Relaxed point defects in MgCdS2 (R32)

Each is one defect in a periodic cell, named by the atoms that it adds and removes. Nearby atoms may have rearranged, and its site needn't be the most stable one. Unless it was free, the lattice is the bulk crystal's, which may come from another functional.

Mg in place of one S atom (Cd12Mg13S23, charge +3, atomic moments summing to 0.3 μB), relaxed in r2SCAN:
48
Lattice="0 11.5627 4.0959 10.0136 -5.7814 4.0959 10.0136 5.7814 -4.0959" pbc="T T T"
S 12.45 3.148 -1.948
S 6.303 5.154 -1.939
Cd 7.415 2.874 -1.781
Cd 14.095 5.002 -1.745
Cd 9.057 9.436 -1.663
S 12.305 0.105 0.036
S 14.086 6.817 0.011
S 7.471 8.646 0.033
Mg 12.554 8.704 -0.034
S 13.677 10.88 0.013
Mg 11.197 2.301 0.108
Mg 6.211 6.548 0.074
Mg 6.337 10.821 0.078
S 8.759 15.061 0.144
Mg 7.597 -0.022 0.162
S 8.756 2.139 0.232
Mg 11.216 15.306 0.198
S 1.383 3.366 1.837
Cd 2.779 5.6 1.852
Cd 13.766 -0.579 1.983
S 11.324 3.79 2.034
S 17.529 5.629 2.033
Cd 12.687 5.961 1.999
S 11.307 8.095 1.963
Cd 3.899 12.357 2.009
Cd 8.754 7.905 2.116
Cd 13.619 12.387 2.111
Cd 8.773 3.784 2.161
S 7.249 5.82 2.167
S 6.406 12.107 2.174
S 16.152 12.24 2.245
S 6.598 -0.713 2.313
Cd 18.994 7.516 2.375
Mg 11.459 -3.807 3.904
S 13.747 0.98 4.048
Mg 12.565 3.122 4.017
S 13.938 5.115 4.042
Mg 11.304 9.416 4.048
S 8.865 9.462 4.1
Mg 6.519 0.945 4.16
Mg 6.122 5.144 4.234
Mg 17.454 11.432 4.184
S 7.746 3.245 4.538
Mg 9.342 4.611 6.002
S 11.229 2.929 6.085
Cd 7.681 8.477 6.069
S 12.582 8.689 6.094
S 9.405 6.778 7.218

Mg in place of one S atom (Cd12Mg13S23, charge -3, atomic moments summing to 0.3 μB), relaxed in r2SCAN:
48
Lattice="0 11.5627 4.0959 10.0136 -5.7814 4.0959 10.0136 5.7814 -4.0959" pbc="T T T"
Cd 13.635 5.048 -2.103
S 11.192 9.299 -1.95
S 8.885 2.019 -0.127
Mg 11.304 2.126 -0.069
S 13.737 6.571 -0.079
S 7.402 8.923 -0.126
Mg 11.111 15.118 -0.082
S 2.158 0.011 0.036
Mg 7.53 0.024 0.043
S 3.823 6.594 0.027
Mg 6.282 6.662 0.017
Mg 12.507 8.674 0.002
S 18.69 2.12 0.138
Mg 16.206 6.241 0.149
S 11.527 3.498 1.916
Mg 18.589 3.93 1.918
S 12.391 14.369 1.92
S 6.172 -0.665 1.98
Cd 12.538 5.802 2.02
S 7.371 5.856 2.023
Cd 8.648 8.009 2.014
Cd 13.817 12.238 1.968
Cd 7.504 14.455 2.021
Cd 7.486 -2.841 2.14
S 12.306 -2.821 2.141
Cd 13.743 -0.668 2.08
S 16.303 -0.583 2.068
Cd 2.429 5.803 2.071
S 11.277 8.07 2.06
S 6.111 12.262 2.263
Cd 9.263 2.077 2.524
Cd 17.536 7.267 2.677
S 3.835 4.938 4.036
Mg 6.327 4.947 4.027
S 18.72 9.436 4.024
S 12.49 11.522 4.035
Mg 12.522 2.888 4.061
Mg 16.189 5.333 4.108
Mg 11.225 9.424 4.118
S 8.784 9.473 4.133
Mg 17.519 11.532 4.088
Mg 11.106 -3.561 4.186
S 13.722 5.057 4.171
S 7.188 2.705 4.366
Cd 9.379 0.371 4.622
S 11.337 2.284 6.091
S 6.352 6.403 6.087
Cd 13.594 6.5 6.243

Cd in place of one S atom (Cd13Mg12S23, charge +4), loosely relaxed in r2SCAN:
48
Lattice="0 11.5627 4.0959 10.0136 -5.7814 4.0959 10.0136 5.7814 -4.0959" pbc="T T T"
S 12.415 2.955 -1.955
S 6.28 5.045 -1.885
Cd 7.399 2.771 -1.779
Cd 9.011 9.653 -1.702
Cd 14.035 4.747 -1.629
S 13.882 6.719 -0.15
S 7.49 8.634 -0.072
Mg 12.544 8.753 -0.049
Mg 6.355 10.786 -0.003
S 12.308 0.056 0.089
Mg 11.162 2.22 0.142
Mg 6.258 6.542 0.06
S 13.699 10.913 0.05
Mg 17.44 -0.169 0.179
Mg 7.548 -0.1 0.176
S 8.746 2.027 0.19
Mg 11.051 14.424 0.246
S 8.734 15.036 0.166
S 1.371 3.659 1.914
Cd 2.954 5.717 1.889
Cd 12.512 5.932 1.856
S 11.296 8.148 1.933
Cd 13.786 -0.577 2.001
S 11.236 3.751 2.017
Cd 8.749 7.957 2.048
Cd 18.641 8.028 2.017
Cd 8.674 3.735 2.075
S 17.515 5.808 2.066
S 6.38 12.003 2.149
S 7.286 5.876 2.157
Cd 13.731 12.264 2.232
S 6.477 -0.87 2.271
S 16.243 12.08 2.259
S 9.312 -4.421 3.555
S 13.96 5.158 3.818
Mg 11.27 -3.153 3.906
Mg 12.595 3.169 3.924
S 13.785 1.042 4.019
Mg 11.274 9.41 4.016
Mg 6.317 0.762 4.119
S 7.343 2.971 4.12
S 8.85 9.406 4.128
Mg 6.153 5.09 4.176
Cd 14.069 6.784 5.668
S 11.247 3.019 6.023
Cd 7.56 8.399 6.002
S 12.577 8.649 6.068
Cd 10.131 5.155 6.514

Cd in place of one S atom (Cd13Mg12S23, charge -2), relaxed in r2SCAN:
48
Lattice="0 11.5627 4.0959 10.0136 -5.7814 4.0959 10.0136 5.7814 -4.0959" pbc="T T T"
S 12.433 3.025 -2.12
S 6.375 5.103 -2.049
Cd 8.737 9.409 -2.015
S 11.273 9.439 -1.831
Mg 11.283 2.178 -0.108
Mg 7.475 -0.006 0.046
S 12.481 -0.007 0.036
Mg 17.649 -0.005 0.03
S 8.828 2.067 -0.003
S 3.874 6.511 0.001
Mg 6.32 6.507 -0.005
S 13.871 6.706 0.047
S 8.975 15.273 0.024
S 7.48 8.669 0.076
Mg 12.595 8.758 0.149
Mg 6.299 10.847 0.086
Mg 1.437 2.12 0.316
Cd 2.844 0.09 1.744
S 11.342 3.537 1.964
Cd 12.662 5.783 2.046
Cd 7.538 14.347 1.991
Cd 13.797 -0.883 2.1
S 6.249 -0.627 2.058
Cd 8.801 3.58 2.064
Cd 2.587 5.801 2.087
S 7.45 5.778 2.065
S 17.416 5.809 2.087
Cd 8.835 7.947 2.143
Cd 18.77 7.988 2.07
S 6.207 12.172 2.125
S 16.376 12.249 2.132
Cd 13.798 12.444 2.078
S 12.45 -3.03 2.234
Cd 7.553 -2.778 2.173
S 11.387 8.041 2.183
Cd 3.376 11.309 2.496
Mg 1.518 9.49 3.865
Mg 12.588 2.821 3.974
S 13.947 4.807 3.957
Mg 6.259 0.708 4.066
S 7.425 2.898 4.105
S 8.943 -3.71 4.164
S 3.893 5.062 4.153
Mg 6.343 5.099 4.171
S 8.854 9.496 4.162
Mg 11.308 9.359 4.293
Cd 10.393 5.827 5.403
S 11.293 2.177 5.993

Cd in place of one S atom (Cd13Mg12S23, charge +3, atomic moments summing to 0.5 μB), relaxed in r2SCAN:
48
Lattice="0 11.5627 4.0959 10.0136 -5.7814 4.0959 10.0136 5.7814 -4.0959" pbc="T T T"
S 12.479 2.909 -2.02
Cd 7.497 2.882 -1.928
S 6.253 5.056 -1.946
Cd 8.79 9.394 -1.947
Cd 14.018 4.759 -1.647
S 13.866 6.638 -0.051
S 8.848 2.043 0.007
S 7.408 8.624 -0.03
Mg 12.562 8.717 -0.012
Mg 6.331 10.8 -0.038
Mg 17.32 0.003 0.143
Mg 11.27 2.148 0.079
Mg 6.232 6.495 0.073
Mg 11.102 14.613 0.169
Cd 13.727 -0.652 2.048
Cd 8.765 3.632 2.013
S 11.324 3.577 2.036
Cd 12.522 5.814 1.961
S 17.497 5.783 2.034
Cd 8.786 7.938 2.007
S 11.338 8.059 1.993
S 6.37 12.162 2.032
S 6.432 -0.684 2.124
S 1.287 3.704 2.093
S 7.426 5.793 2.072
Cd 2.634 5.903 2.079
Cd 13.786 12.164 2.088
S 16.341 12.174 2.116
Mg 12.575 2.96 4.034
S 13.899 5.011 3.966
Mg 11.248 9.394 4.021
S 8.93 -3.852 4.07
Mg 11.174 -2.999 4.05
Mg 6.316 0.787 4.119
S 13.8 0.85 4.068
S 7.459 2.925 4.085
S 3.849 5 4.086
Mg 6.293 5.061 4.105
S 8.827 9.425 4.088
S 18.814 9.534 4.066
Mg 7.568 11.52 4.11
S 12.408 11.543 4.101
Cd 13.958 6.742 5.718
Cd 8.812 2.153 6.04
S 11.358 2.347 6.125
Cd 7.556 8.601 6.092
S 12.432 8.602 6.144
Cd 10.153 5.693 6.858

Cd in place of one S atom (Cd13Mg12S23, charge -1, atomic moments summing to 0.4 μB), loosely relaxed in r2SCAN:
48
Lattice="0 11.5627 4.0959 10.0136 -5.7814 4.0959 10.0136 5.7814 -4.0959" pbc="T T T"
S 12.476 3.055 -2.148
S 6.379 5.148 -2.031
Cd 8.729 9.394 -2.007
S 11.295 9.359 -1.9
Mg 11.309 2.212 -0.1
Mg 7.51 0.003 0.038
S 12.47 0.015 0.017
Mg 17.629 -0.006 0.019
S 8.854 2.074 -0.007
Mg 6.315 6.526 0.027
Mg 16.207 6.477 -0.035
S 3.864 6.563 0.012
S 13.78 6.587 -0.048
S 8.892 15.229 0.039
S 7.444 8.705 0.091
Mg 12.592 8.694 0.101
Mg 6.214 10.857 0.105
Mg 1.438 2.177 0.194
Cd 3.507 -0.15 1.519
S 6.204 -0.658 2.012
S 11.377 3.517 1.996
Cd 13.777 12.394 2.043
Cd 7.55 -2.846 2.114
Cd 13.816 -0.771 2.073
Cd 8.822 3.583 2.068
Cd 2.594 5.764 2.073
S 7.471 5.778 2.077
Cd 12.646 5.778 2.071
S 17.349 5.779 2.078
Cd 18.738 7.947 2.057
Cd 8.826 7.964 2.131
S 16.357 12.223 2.112
Cd 7.483 14.378 2.055
S 12.519 -2.988 2.182
S 11.385 8.044 2.151
S 6.165 12.185 2.176
Cd 3.408 11.73 2.604
Mg 1.369 9.409 3.931
S 8.958 -3.721 4.141
S 7.411 2.856 4.08
Mg 12.575 2.872 4.051
S 3.879 5.006 4.14
S 13.806 4.954 4.173
Mg 6.336 5.064 4.15
Mg 11.329 9.369 4.235
S 8.874 9.505 4.171
Cd 10.381 5.77 5.636
S 11.29 2.162 6.057
